Relaxed structures from a DFT study of Ruddlesden-Popper Ca3Zr2O7; (001) film at 0% biaxial strain

They can include metastable forms, forms that only their symmetry keeps from distorting, and reference structures, such as a clean host or a free molecule. Many lattices were held, and may come from another functional. Learned potentials proposed many of the starting structures, and made any amorphous part.

A crystal, started in the Ruddlesden–Popper n = 2 structure (Ca3Zr2O7), relaxed in PBEsol while clamped as a (001) film:
{"group": "Cmc2_1", "cell": {"a": 19.708, "b": 5.689, "c": 5.689}, "sites": [["Ca", "4a", 0, 0.2431, 0.4489], ["Ca", "8b", 0.1929, 0.2375, 0.5466], ["O", "4a", 0, 0.3565, 0.0361], ["O", "8b", 0.0795, 0.0545, 0.6883], ["O", "8b", 0.1232, 0.4481, 0.2951], ["O", "8b", 0.2016, 0.1499, 0.9498], ["Zr", "8b", 0.1018, 0.2509, 0.9967]]}

A crystal, started in the Ruddlesden–Popper n = 2 structure (Ca3Zr2O7), relaxed in r2SCAN+rVV10 while clamped as a (001) film:
{"group": "Cmc2_1", "cell": {"a": 19.757, "b": 5.7, "c": 5.7}, "sites": [["Ca", "4a", 0, 0.2423, 0.4482], ["Ca", "8b", 0.1929, 0.2384, 0.5465], ["O", "4a", 0, 0.3567, 0.0354], ["O", "8b", 0.0794, 0.0538, 0.6892], ["O", "8b", 0.1231, 0.4483, 0.2946], ["O", "8b", 0.2015, 0.1502, 0.9504], ["Zr", "8b", 0.1017, 0.251, 0.9963]]}

A crystal, started in the Ruddlesden–Popper n = 2 structure (Ca3Zr2O7), relaxed in LDA while clamped as a (001) film:
{"group": "Cmc2_1", "cell": {"a": 19.489, "b": 5.637, "c": 5.637}, "sites": [["Ca", "4a", 0, 0.2418, 0.4467], ["Ca", "8b", 0.1932, 0.239, 0.5483], ["O", "4a", 0, 0.3602, 0.0381], ["O", "8b", 0.0788, 0.055, 0.688], ["O", "8b", 0.1241, 0.448, 0.2954], ["O", "8b", 0.2019, 0.1465, 0.9482], ["Zr", "8b", 0.1018, 0.2509, 0.9965]]}
